Relaxed structures from a DFT study of these cases:
- Rh (Fm-3m)
- pseudomorphic Rh on Pt(111)

They can include metastable forms and reference structures, such as a clean host or a free molecule. Learned potentials proposed many of the starting structures, and made any amorphous part.

Whole layers (Pt8Rh, net moment 1.6 μB), relaxed in r2SCAN+rVV10 with the first 2 atoms held:
9
Lattice="2.7759 0 0 1.3879 2.404 0 0 0 37.9" pbc="T T F"
Pt 1.388 0.801 2
Pt 2.776 1.603 4.266
Pt 0 0 6.521
Pt 1.388 0.801 8.78
Pt 2.776 1.602 11.048
Pt 1.388 2.404 13.32
Pt 1.388 0.801 15.601
Pt 2.776 1.602 17.888
Rh 1.388 2.404 20.056

Whole layers (Pt8Rh, net moment 2.9 μB), relaxed in r2SCAN+rVV10 with the first 2 atoms held:
9
Lattice="2.7759 0 0 1.3879 2.404 0 0 0 37.9" pbc="T T F"
Pt 1.388 0.801 2
Pt 2.776 1.603 4.266
Pt 0 0 6.521
Pt 1.388 0.801 8.781
Pt 2.776 1.603 11.049
Pt 0 0 13.32
Pt 1.388 0.801 15.597
Pt 2.776 1.603 17.9
Rh 1.388 0.801 20.09

Whole layers (Pt8Rh, net moment 0.3 μB), relaxed in PBEsol with the first 2 atoms held:
9
Lattice="2.7707 0 0 1.3854 2.3995 0 0 0 37.8295" pbc="T T F"
Pt 1.385 0.8 1.996
Pt 2.771 1.6 4.259
Pt 0 0 6.509
Pt 1.385 0.8 8.765
Pt 2.771 1.6 11.029
Pt 0 0 13.295
Pt 1.385 0.8 15.561
Pt 2.771 1.6 17.815
Rh 0 0 19.963

Whole layers (Pt8Rh, net moment 0.6 μB), relaxed in rev-vdW-DF2 with the first 2 atoms held:
9
Lattice="2.7964 0 0 1.3982 2.4218 0 0 0 38.1801" pbc="T T F"
Pt 1.398 0.807 2.015
Pt 2.796 1.615 4.298
Pt 0 0 6.569
Pt 1.398 0.807 8.845
Pt 2.796 1.615 11.13
Pt 0 0 13.417
Pt 1.398 0.807 15.705
Pt 2.796 1.615 17.983
Rh 0 0 20.152

Whole layers (Pt8Rh, net moment 1.1 μB), relaxed in RPBE with the first 2 atoms held:
9
Lattice="2.8235 0 0 1.4117 2.4452 0 0 0 38.5496" pbc="T T F"
Pt 1.412 0.815 2.034
Pt 2.823 1.63 4.34
Pt 0 0 6.631
Pt 1.412 0.815 8.929
Pt 2.823 1.63 11.236
Pt 0 0 13.545
Pt 1.412 0.815 15.858
Pt 2.823 1.63 18.167
Rh 0 0 20.364

Whole layers (Pt8Rh2, net moment 1.1 μB), relaxed in r2SCAN+rVV10 with the first 2 atoms held:
10
Lattice="2.7759 0 0 1.3879 2.404 0 0 0 37.9" pbc="T T F"
Pt 1.388 0.801 2
Pt 2.776 1.603 4.266
Pt 2.776 0 6.521
Pt 1.388 0.801 8.781
Pt 2.776 1.603 11.048
Pt 0 0 13.319
Pt 1.388 0.801 15.596
Pt 2.776 1.603 17.886
Rh 2.776 0 20.093
Rh 1.388 0.801 22.172

Whole layers (Pt8Rh2, net moment 2.7 μB), relaxed in r2SCAN+rVV10 with the first 2 atoms held:
10
Lattice="2.7759 0 0 1.3879 2.404 0 0 0 37.9" pbc="T T F"
Pt 1.388 0.801 2
Pt 2.776 1.603 4.266
Pt 1.387 2.403 6.52
Pt 1.387 0.801 8.779
Pt 2.775 1.602 11.044
Pt 4.163 2.403 13.314
Pt 1.387 0.8 15.592
Pt 2.774 1.601 17.886
Rh 4.162 2.403 20.098
Rh 2.774 1.601 22.193

Whole layers (Pt8Rh2), relaxed in PBEsol with the first 2 atoms held:
10
Lattice="2.7707 0 0 1.3854 2.3995 0 0 0 37.8295" pbc="T T F"
Pt 1.385 0.8 1.996
Pt 2.771 1.6 4.259
Pt 2.77 0 6.508
Pt 1.385 0.8 8.763
Pt 2.77 1.6 11.026
Pt 2.77 0 13.291
Pt 1.385 0.8 15.56
Pt 2.77 1.6 17.835
Rh 2.77 0 20.013
Rh 1.385 0.8 22.075

Whole layers (Pt8Rh2), relaxed in rev-vdW-DF2 with the first 2 atoms held:
10
Lattice="2.7964 0 0 1.3982 2.4218 0 0 0 38.1801" pbc="T T F"
Pt 1.398 0.807 2.015
Pt 2.796 1.615 4.298
Pt 0 0 6.569
Pt 1.398 0.807 8.845
Pt 2.796 1.615 11.129
Pt 2.796 0 13.415
Pt 1.398 0.807 15.706
Pt 2.796 1.615 18.004
Rh 2.796 0 20.198
Rh 1.398 0.807 22.277

Whole layers (Pt8Rh2), relaxed in RPBE with the first 2 atoms held:
10
Lattice="2.8235 0 0 1.4117 2.4452 0 0 0 38.5496" pbc="T T F"
Pt 1.412 0.815 2.034
Pt 2.823 1.63 4.34
Pt 2.823 0 6.632
Pt 1.412 0.815 8.929
Pt 2.823 1.63 11.235
Pt 0 0 13.545
Pt 1.412 0.815 15.859
Pt 2.823 1.63 18.179
Rh 0 0 20.395
Rh 1.412 0.815 22.498

Whole layers (Pt8Rh3, net moment 0.5 μB), relaxed in r2SCAN+rVV10 with the first 2 atoms held:
11
Lattice="2.7759 0 0 1.3879 2.404 0 0 0 37.9" pbc="T T F"
Pt 1.388 0.801 2
Pt 2.776 1.603 4.266
Pt 0 0 6.521
Pt 1.388 0.801 8.78
Pt 2.776 1.603 11.047
Pt 2.775 0 13.317
Pt 1.387 0.801 15.594
Pt 2.775 1.602 17.883
Rh 4.163 2.404 20.099
Rh 1.387 0.801 22.192
Rh 2.775 1.602 24.287

Whole layers (Pt8Rh3, net moment 2.1 μB), relaxed in r2SCAN+rVV10 with the first 2 atoms held:
11
Lattice="2.7759 0 0 1.3879 2.404 0 0 0 37.9" pbc="T T F"
Pt 1.388 0.801 2
Pt 2.776 1.603 4.266
Pt 1.388 2.404 6.522
Pt 1.388 0.801 8.781
Pt 2.776 1.602 11.048
Pt 1.389 2.403 13.317
Pt 1.389 0.801 15.592
Pt 2.778 1.602 17.878
Rh 0.003 0 20.087
Rh 1.391 0.802 22.195
Rh 0.003 0.001 24.293

Whole layers (Pt8Rh3), relaxed in PBEsol with the first 2 atoms held:
11
Lattice="2.7707 0 0 1.3854 2.3995 0 0 0 37.8295" pbc="T T F"
Pt 1.385 0.8 1.996
Pt 2.771 1.6 4.259
Pt 0 0 6.508
Pt 1.385 0.8 8.762
Pt 2.77 1.599 11.025
Pt 2.77 0 13.289
Pt 1.385 0.8 15.561
Pt 2.77 1.599 17.841
Rh 4.155 2.399 20.051
Rh 1.385 0.799 22.143
Rh 2.77 1.599 24.23

Whole layers (Pt8Rh3), relaxed in rev-vdW-DF2 with the first 2 atoms held:
11
Lattice="2.7964 0 0 1.3982 2.4218 0 0 0 38.1801" pbc="T T F"
Pt 1.398 0.807 2.015
Pt 2.796 1.615 4.298
Pt 0 0 6.568
Pt 1.398 0.807 8.843
Pt 2.796 1.614 11.126
Pt 4.194 2.421 13.412
Pt 1.397 0.807 15.704
Pt 2.796 1.614 18.007
Rh 4.194 2.421 20.235
Rh 1.397 0.807 22.34
Rh 2.796 1.614 24.445

Whole layers (Pt8Rh3), relaxed in RPBE with the first 2 atoms held:
11
Lattice="2.8235 0 0 1.4117 2.4452 0 0 0 38.5496" pbc="T T F"
Pt 1.412 0.815 2.034
Pt 2.823 1.63 4.34
Pt 0 0 6.63
Pt 1.412 0.815 8.927
Pt 2.823 1.63 11.232
Pt 0 0 13.54
Pt 1.411 0.815 15.855
Pt 2.823 1.63 18.181
Rh 0 0 20.436
Rh 1.411 0.815 22.564
Rh 2.823 1.63 24.694

Whole layers (Pt8Rh, net moment 1.7 μB), relaxed in r2SCAN+rVV10 with the first 2 atoms held:
9
Lattice="2.7759 0 0 1.3879 2.404 0 0 0 37.9" pbc="T T F"
Pt 1.388 0.801 2
Pt 2.776 1.603 4.266
Pt 0 0 6.521
Pt 1.388 0.801 8.781
Pt 2.776 1.603 11.051
Pt 0 0 13.331
Pt 1.388 0.801 15.626
Rh 2.776 1.603 17.806
Pt 0 0 20.019

Whole layers (Pt8Rh, net moment 2 μB), relaxed in r2SCAN+rVV10 with the first 2 atoms held:
9
Lattice="2.7759 0 0 1.3879 2.404 0 0 0 37.9" pbc="T T F"
Pt 1.388 0.801 2
Pt 2.776 1.603 4.266
Pt 1.388 2.403 6.52
Pt 1.388 0.801 8.778
Pt 2.776 1.602 11.048
Pt 1.387 2.402 13.328
Pt 1.387 0.8 15.621
Rh 2.775 1.601 17.805
Pt 1.387 0.799 20.026

Whole layers (Pt8Rh), relaxed in PBEsol with the first 2 atoms held:
9
Lattice="2.7707 0 0 1.3854 2.3995 0 0 0 37.8295" pbc="T T F"
Pt 1.385 0.8 1.996
Pt 2.771 1.6 4.259
Pt 0 0 6.509
Pt 1.385 0.8 8.765
Pt 2.771 1.6 11.03
Pt 0 0 13.299
Pt 1.385 0.8 15.563
Rh 2.771 1.6 17.714
Pt 0 0 19.907

Whole layers (Pt8Rh), relaxed in rev-vdW-DF2 with the first 2 atoms held:
9
Lattice="2.7964 0 0 1.3982 2.4218 0 0 0 38.1801" pbc="T T F"
Pt 1.398 0.807 2.015
Pt 2.796 1.615 4.298
Pt 0 0 6.569
Pt 1.398 0.807 8.846
Pt 2.796 1.615 11.132
Pt 0 0 13.422
Pt 1.398 0.807 15.708
Rh 2.796 1.615 17.874
Pt 0 0 20.087

Whole layers (Pt8Rh, net moment 0.6 μB), relaxed in RPBE with the first 2 atoms held:
9
Lattice="2.8235 0 0 1.4117 2.4452 0 0 0 38.5496" pbc="T T F"
Pt 1.412 0.815 2.034
Pt 2.823 1.63 4.34
Pt 0 0 6.632
Pt 1.412 0.815 8.93
Pt 2.823 1.63 11.239
Pt 0 0 13.552
Pt 1.412 0.815 15.861
Rh 2.823 1.63 18.051
Pt 0 0 20.293
